Relaxed structures from a DFT study of interstitial F in amorphous In-Ga-Zn oxide (In:Ga:Zn = 2:3:1)

They can include metastable forms and reference structures, such as a clean host or a free molecule. Learned potentials proposed many of the starting structures, and made any amorphous part.

A periodic cell (FGa36In24O102Zn12, charge -1), relaxed in r2SCAN:
175
Lattice="12.9819 0 0 0 12.9819 0 0 0 12.9819" pbc="T T T"
F 12.22 4.994 0.007
O 0.349 9.567 0.224
Ga 8.562 4.85 0.362
Ga 2.861 3.196 0.555
O 2.29 12.041 0.611
O 3.487 9 0.697
O 7.044 3.862 0.793
Ga 8.866 10.611 0.95
O 7.064 10.849 0.879
Ga 0.376 6.161 0.951
O 6.583 7.95 0.973
In 1.128 0.744 1.128
O 12.904 2.447 1.188
O 1.709 4.586 1.235
O 11.79 7.301 1.155
O 10.02 4.279 1.333
In 11.431 9.315 1.317
In 6.795 12.899 1.28
Ga 3.202 5.753 1.444
O 9.307 8.848 1.393
In 3.919 10.981 1.44
O 4.24 4.126 1.456
Ga 4.917 8.221 1.659
Zn 1.675 8.99 1.653
O 10.373 1.094 1.916
O 2.826 1.822 1.93
O 1.665 7.12 2.031
Ga 5.857 3.925 2.218
Ga 7.952 7.891 2.215
O 4.905 12.639 2.178
Ga 9.952 2.82 2.431
O 8.463 6.127 2.482
In 10.622 6.188 2.491
O 4.351 6.726 2.508
Ga 0.032 3.591 2.577
O 9.809 11.156 2.567
O 12.639 5.402 2.758
O 5.04 9.689 2.808
Ga 4.225 1.179 2.932
O 7.984 0.298 3.042
O 5.765 2.22 3.031
O 12.687 9.878 2.985
O 2.517 10.346 3.08
O 0.826 12.937 3.136
Ga 9.803 12.87 3.175
O 8.414 3.076 3.492
O 11.362 3.143 3.594
O 6.184 4.989 3.639
Ga 0.952 11.156 3.557
Zn 0.982 6.675 3.806
O 7.902 8.794 3.821
O 10.755 7.968 3.888
O 1.018 2.885 4.002
Ga 7.199 1.618 4.09
Ga 7.998 4.867 4.083
Zn 9.412 9.958 4.077
Ga 4.018 9.768 4.348
Ga 1.55 1.171 4.355
O 2.374 5.445 4.35
In 4.344 6.244 4.508
O 3.388 1.029 4.591
O 9.845 5.412 4.555
Ga 12.109 9.05 4.608
O 10.651 0.098 4.814
O 6.009 0.227 4.849
O 3.361 8.136 4.855
Ga 11.14 4.194 5.079
Ga 1.379 4.234 5.229
O 0.361 7.853 5.252
O 6.073 7.241 5.382
O 10.909 10.23 5.413
O 0.629 10.897 5.373
Zn 9.915 7.177 5.465
Ga 7.097 8.755 5.489
O 5.702 10.08 5.486
O 12.689 4.999 5.651
O 8.237 10.844 5.686
Ga 6.66 11.741 5.718
Zn 12.091 12.087 5.777
O 0.892 0.445 5.931
O 7.808 1.854 5.879
O 7.517 4.668 5.976
O 3.203 10.628 5.988
In 9.747 1.296 6.221
In 4.723 0.958 6.346
O 4.564 5.198 6.338
In 2.083 8.502 6.399
O 10.48 3.211 6.496
O 8.519 8.065 6.528
Ga 1.929 11.914 6.503
O 2.11 3.378 6.625
Ga 6.279 5.888 6.578
Ga 7.27 3.167 7.111
In 9.761 10.806 7.126
O 10.828 7.15 7.241
O 5.811 12.209 7.332
O 3.065 0.333 7.434
O 1.827 6.421 7.373
In 12.715 6.402 7.375
O 5.54 2.491 7.492
In 4.738 10.213 7.499
In 1.394 1.795 7.727
O 9.476 12.843 7.652
O 12.274 1.495 7.769
In 3.203 4.847 7.822
O 11.755 11.449 7.84
O 3.647 8.459 8.027
O 0.683 8.81 7.987
Ga 11.412 3.127 8.104
Ga 9.34 7.761 8.186
O 6.368 6.198 8.323
O 6.41 9.174 8.25
O 1.486 11.553 8.275
O 12.508 4.512 8.415
O 8.091 3.596 8.641
Ga 0.109 10.415 8.67
O 9.475 9.584 8.829
In 11.074 0.218 8.993
O 2.951 3.247 9.101
In 2.114 7.559 9.237
O 4.143 11.206 9.246
O 10.419 2.229 9.338
Zn 4.784 2.548 9.322
Zn 5.71 12.495 9.301
Ga 2.756 12.657 9.303
In 5.319 7.659 9.371
O 8.854 6.778 9.64
Zn 7.509 9.858 9.593
O 1.559 1.122 9.695
O 3.671 6.124 9.706
In 7.377 5.123 9.809
O 0.195 6.74 9.756
O 4.408 0.754 10.089
Ga 12.613 5.018 10.237
O 7.102 11.692 10.346
O 12.55 10.261 10.472
O 5.634 3.841 10.553
O 10.098 12.242 10.617
Ga 2.069 2.722 10.727
O 10.851 4.973 10.724
O 7.988 1.572 10.797
Ga 9.485 2.8 10.781
O 2.289 8.969 10.833
O 5.164 9.087 10.95
In 10.201 10.038 10.934
Ga 3.738 10.3 10.872
O 0.418 3.543 10.972
O 6.141 6.409 11.026
O 2.438 11.781 10.969
Ga 9.989 6.525 11.133
Ga 8.337 12.809 11.088
Ga 4.427 5.26 11.291
O 10.925 8.109 11.257
In 12.975 8.25 11.415
O 8.104 9.364 11.407
O 8.363 4.073 11.532
O 3.256 3.852 11.784
In 6.641 2.712 11.998
Zn 6.412 10.351 12.046
O 10.598 2.118 12.102
Zn 7.241 7.61 12.121
In 0.801 11.288 12.107
In 3.837 0.239 12.16
Zn 2.887 7.76 12.256
O 4.672 11.282 12.34
O 2.283 1.667 12.378
O 1.129 6.859 12.36
Zn 12.207 3.09 12.47
O 8.832 6.493 12.582
O 3.985 6.326 12.789
O 12.659 12.831 12.838
In 10.664 0.211 12.944
O 5.68 1.131 12.902
O 10.503 10.761 12.949
O 8.589 12.748 12.949

A periodic cell (FGa36In24O102Zn12, charge -1), relaxed in HSE06:
175
Lattice="12.9819 0 0 0 12.9819 0 0 0 12.9819" pbc="T T T"
F 12.239 4.975 0.038
O 0.349 9.576 0.214
Ga 8.582 4.817 0.31
Ga 2.868 3.206 0.551
O 2.287 12.044 0.604
O 3.5 9.005 0.703
O 7.063 3.846 0.775
O 7.079 10.863 0.863
Ga 0.386 6.16 0.956
O 6.588 7.956 1.004
Ga 8.878 10.621 0.957
In 1.148 0.749 1.123
O 12.93 2.449 1.19
O 1.742 4.61 1.216
O 11.79 7.292 1.179
O 10.001 4.291 1.344
In 11.437 9.299 1.3
In 6.791 12.892 1.274
O 4.268 4.126 1.425
Ga 3.232 5.752 1.417
O 9.316 8.863 1.412
In 3.903 10.99 1.439
Zn 1.679 8.99 1.643
Ga 4.92 8.235 1.68
O 10.363 1.117 1.917
O 2.829 1.834 1.926
O 1.659 7.127 2.029
Ga 5.874 3.916 2.203
Ga 7.969 7.904 2.235
O 4.897 12.646 2.16
Ga 9.925 2.836 2.44
O 8.485 6.16 2.549
In 10.628 6.187 2.512
O 4.336 6.736 2.51
Ga 12.979 3.571 2.595
O 9.782 11.183 2.573
O 12.639 5.384 2.762
O 5.015 9.71 2.819
Ga 4.223 1.182 2.924
O 7.973 0.324 3.017
O 5.756 2.224 3.033
O 12.647 9.903 2.981
O 2.494 10.341 3.068
O 0.848 12.942 3.127
Ga 9.789 12.893 3.168
O 8.393 3.087 3.488
Ga 0.936 11.158 3.543
O 11.341 3.145 3.598
O 6.18 4.988 3.617
Zn 0.986 6.669 3.798
O 7.896 8.82 3.832
O 10.762 7.936 3.902
O 1.005 2.883 4.011
Ga 7.185 1.618 4.084
Ga 7.987 4.879 4.084
Zn 9.378 10.018 4.103
Ga 1.555 1.173 4.353
O 2.366 5.446 4.382
Ga 3.997 9.772 4.356
In 4.333 6.238 4.503
O 3.393 1.041 4.584
O 9.836 5.388 4.592
Ga 12.092 9.043 4.59
O 10.639 0.107 4.805
O 6.016 0.214 4.856
O 3.373 8.137 4.874
Ga 11.13 4.179 5.097
Ga 1.361 4.231 5.237
O 0.374 7.881 5.225
O 6.071 7.209 5.369
O 10.908 10.223 5.421
O 0.633 10.928 5.359
Zn 9.915 7.166 5.474
Ga 7.081 8.719 5.483
O 5.719 10.061 5.504
O 12.673 4.993 5.665
O 8.267 10.905 5.688
Ga 6.658 11.724 5.725
Zn 12.076 12.072 5.771
O 0.903 0.461 5.933
O 7.808 1.858 5.864
O 7.481 4.658 5.969
O 3.215 10.643 5.975
In 9.721 1.275 6.214
In 4.724 0.935 6.337
O 4.537 5.208 6.344
In 2.075 8.473 6.397
O 10.515 3.152 6.497
O 8.513 8.07 6.529
Ga 1.927 11.916 6.495
Ga 6.254 5.874 6.584
O 2.066 3.392 6.654
Ga 7.25 3.159 7.098
In 9.768 10.799 7.133
O 10.836 7.164 7.248
O 5.805 12.192 7.329
O 3.074 0.326 7.424
O 1.801 6.422 7.383
In 12.698 6.378 7.396
O 5.534 2.464 7.47
In 4.729 10.201 7.498
O 9.492 12.836 7.644
In 1.409 1.773 7.722
O 12.309 1.482 7.842
In 3.179 4.857 7.819
O 11.752 11.442 7.846
O 3.639 8.455 8.014
O 0.706 8.828 7.986
Ga 11.422 3.099 8.117
Ga 9.341 7.764 8.182
O 6.365 6.205 8.321
O 6.387 9.171 8.267
O 1.48 11.575 8.267
O 12.463 4.519 8.434
O 8.052 3.592 8.631
Ga 0.12 10.424 8.671
O 9.468 9.582 8.824
In 11.064 0.206 8.989
O 2.98 3.276 9.104
In 2.114 7.573 9.232
O 4.135 11.198 9.24
O 10.393 2.212 9.325
Zn 4.793 2.545 9.309
Zn 5.712 12.476 9.297
Ga 2.765 12.652 9.302
In 5.313 7.658 9.374
O 8.868 6.765 9.628
Zn 7.506 9.851 9.597
O 1.61 1.141 9.688
O 3.669 6.14 9.699
In 7.375 5.125 9.796
O 0.209 6.745 9.755
O 4.424 0.746 10.087
Ga 12.618 5.031 10.248
O 7.106 11.69 10.357
O 12.57 10.261 10.471
O 5.643 3.835 10.561
O 10.096 12.22 10.6
Ga 2.089 2.735 10.719
O 7.991 1.552 10.82
Ga 9.481 2.76 10.782
O 10.876 5.006 10.762
O 2.303 8.962 10.826
O 5.169 9.094 10.942
In 10.19 10.034 10.946
Ga 3.738 10.299 10.87
O 0.437 3.553 10.962
O 6.145 6.405 11.011
O 2.433 11.776 10.966
Ga 9.989 6.542 11.13
Ga 8.349 12.791 11.101
Ga 4.428 5.26 11.274
O 10.932 8.122 11.257
In 12.978 8.264 11.403
O 8.108 9.357 11.406
O 8.375 4.054 11.506
O 3.264 3.856 11.777
In 6.64 2.704 11.99
Zn 6.41 10.361 12.04
In 3.847 0.238 12.144
O 10.623 2.106 12.085
Zn 7.227 7.599 12.141
In 0.801 11.297 12.111
Zn 2.879 7.763 12.265
O 4.658 11.284 12.34
O 2.311 1.669 12.376
O 1.112 6.882 12.363
Zn 12.233 3.086 12.462
O 8.823 6.479 12.572
O 3.993 6.33 12.766
O 5.697 1.117 12.889
O 12.661 12.829 12.854
In 10.676 0.226 12.964
O 10.508 10.748 12.952
O 8.618 12.742 12.954

A periodic cell (Ga36In24O102Zn12), relaxed in r2SCAN:
174
Lattice="12.9819 0 0 0 12.9819 0 0 0 12.9819" pbc="T T T"
O 10.48 10.77 0.001
O 0.343 9.59 0.217
Ga 8.646 4.746 0.283
Ga 2.871 3.212 0.518
O 2.268 12.075 0.626
O 3.486 9.011 0.696
O 7.146 3.77 0.779
O 7.073 10.837 0.871
O 6.591 7.924 1.017
Ga 8.865 10.574 0.996
In 1.097 0.815 1.092
O 12.881 2.578 1.052
Ga 0.475 6.228 1.141
O 11.765 7.215 1.085
O 1.847 4.71 1.183
O 4.389 4.061 1.319
O 10.119 4.215 1.256
In 11.442 9.253 1.288
In 6.787 12.889 1.28
Ga 3.419 5.678 1.351
O 9.322 8.814 1.426
In 3.908 11.007 1.447
Zn 1.664 9.125 1.647
Ga 4.918 8.248 1.666
O 10.393 1.092 1.924
O 2.793 1.883 1.932
O 1.593 7.315 2.141
Ga 5.955 3.869 2.204
O 4.897 12.657 2.185
Ga 7.962 7.852 2.255
Ga 9.896 2.806 2.423
O 8.502 6.098 2.536
In 10.647 6.18 2.525
O 4.316 6.75 2.513
Ga 12.854 3.479 2.607
O 12.586 5.276 2.574
O 9.775 11.153 2.597
O 5.019 9.701 2.817
Ga 4.195 1.201 2.909
O 7.987 0.325 3.026
O 12.67 9.909 2.975
O 0.792 0.019 3.111
O 5.747 2.219 3.065
O 2.51 10.411 3.105
Ga 9.797 12.87 3.182
O 8.366 3.107 3.455
Ga 0.92 11.218 3.535
O 11.282 3.092 3.644
O 6.192 5 3.603
O 10.799 7.967 3.894
O 7.93 8.769 3.854
O 0.979 2.897 3.98
Zn 1.572 7.08 3.994
Ga 7.187 1.607 4.098
Ga 8.015 4.895 4.096
Zn 9.472 9.885 4.054
Ga 1.539 1.194 4.361
O 2.486 5.434 4.37
Ga 4.001 9.765 4.359
In 4.476 6.192 4.514
O 3.379 1.036 4.578
O 9.878 5.41 4.585
Ga 12.152 9.056 4.614
O 10.612 0.094 4.835
O 3.288 8.105 4.825
O 6.029 0.205 4.86
Ga 11.135 4.178 5.129
Ga 1.368 4.279 5.168
O 0.422 7.928 5.336
O 6.105 7.298 5.388
O 10.909 10.215 5.42
O 0.611 10.951 5.353
Zn 9.945 7.186 5.482
O 5.651 10.086 5.485
Ga 7.152 8.819 5.551
O 12.689 4.983 5.68
Ga 6.646 11.719 5.741
O 8.166 10.708 5.775
Zn 12.049 12.076 5.772
O 0.885 0.486 5.941
O 7.8 1.889 5.868
O 7.531 4.7 5.971
O 3.159 10.603 6.024
In 4.723 0.959 6.332
In 9.715 1.29 6.255
O 4.676 5.271 6.42
O 10.496 3.182 6.534
In 2.118 8.606 6.488
Ga 1.903 11.944 6.504
O 2.094 3.414 6.582
Ga 6.389 5.994 6.624
O 8.536 7.986 6.586
Ga 7.236 3.195 7.096
In 9.767 10.744 7.149
O 10.9 7.216 7.227
O 5.807 12.226 7.348
O 3.074 0.334 7.428
O 1.847 6.432 7.396
In 12.749 6.416 7.373
O 5.51 2.514 7.466
In 4.747 10.246 7.521
O 9.476 12.794 7.644
In 1.442 1.821 7.73
In 3.218 4.844 7.775
O 11.754 11.435 7.846
O 12.331 1.531 7.861
O 3.686 8.474 8.042
Ga 11.421 3.129 8.146
O 0.723 8.836 8.062
Ga 9.41 7.689 8.236
O 6.428 9.211 8.226
O 6.627 6.356 8.343
O 1.476 11.586 8.28
O 8.068 3.567 8.638
O 12.296 4.637 8.562
Ga 0.118 10.436 8.705
O 9.498 9.527 8.864
In 11.083 0.191 8.985
O 2.924 3.259 9.073
O 10.356 2.183 9.291
Zn 4.769 2.553 9.305
In 2.176 7.559 9.254
O 4.135 11.209 9.271
Zn 5.712 12.498 9.323
Ga 2.759 12.656 9.312
In 5.375 7.675 9.372
Zn 7.535 9.829 9.592
O 1.584 1.13 9.709
O 3.752 6.125 9.66
O 9.162 6.589 9.692
In 7.471 5.141 9.819
O 0.267 6.791 9.794
O 4.414 0.766 10.094
Ga 12.736 5.1 10.338
O 7.075 11.634 10.363
O 5.663 3.85 10.518
O 12.551 10.301 10.497
O 10.067 12.239 10.617
O 7.826 1.486 10.733
Ga 9.326 2.607 10.699
Ga 2.064 2.722 10.729
O 2.287 8.931 10.885
O 5.168 9.086 10.949
Ga 3.734 10.289 10.901
O 6.21 6.407 11.008
In 10.207 10.053 10.957
O 2.434 11.77 10.979
O 0.437 3.571 11.051
Ga 8.295 12.754 11.107
Ga 4.473 5.256 11.236
Ga 10.117 6.556 11.326
O 10.971 8.176 11.378
In 0.046 8.264 11.439
O 8.113 9.315 11.409
O 8.424 4.024 11.469
O 11.28 5.133 11.464
O 3.281 3.863 11.742
O 10.502 2.079 12.041
In 6.575 2.698 11.991
Zn 6.412 10.326 12.042
In 0.782 11.328 12.112
In 3.828 0.231 12.159
Zn 7.25 7.588 12.165
Zn 2.839 7.717 12.325
O 2.298 1.682 12.379
Zn 11.967 3.273 12.419
O 1.072 6.78 12.433
O 4.668 11.277 12.357
O 8.824 6.449 12.636
O 4.08 6.357 12.722
O 12.638 12.861 12.843
In 10.64 0.204 12.948
O 5.644 1.132 12.928
O 8.557 12.796 12.949
